Relaxed structures from a DFT study of gaseous SiOCl(OH); name: chloro(hydroxo)oxosilicon

They can include metastable forms and fragments. An ion may have rearranged or come apart. Learned potentials proposed many of the starting structures.

The neutral form of SiOCl(OH) (1 Cl, 1 H, 2 O and 1 Si atoms, singlet), relaxed in ωB97X-D3(BJ):
5
pbc="F F F"
Si 0.038 0.204 -0.383
O 1.246 1.009 -0.794
Cl -1.614 -0.103 -1.469
O -0.197 -0.584 1.007
H 0.527 -0.526 1.64

The cation of SiOCl(OH) (1 Cl, 1 H, 2 O and 1 Si atoms, charge +1, doublet), relaxed in ωB97X-D3(BJ):
5
pbc="F F F"
Si -0.083 0.117 -0.366
O 1.224 0.901 -0.919
Cl -1.595 -0.027 -1.557
O -0.104 -0.489 1.069
H 0.558 -0.501 1.773

The anion of SiOCl(OH) (1 Cl, 1 H, 2 O and 1 Si atoms, charge -1, doublet), relaxed in ωB97X-D3(BJ):
5
pbc="F F F"
Si -0.374 0.537 -0.039
O 0.87 1.43 -0.299
Cl -1.264 -0.39 -1.801
O -0.072 -0.828 0.92
H 0.84 -0.749 1.22
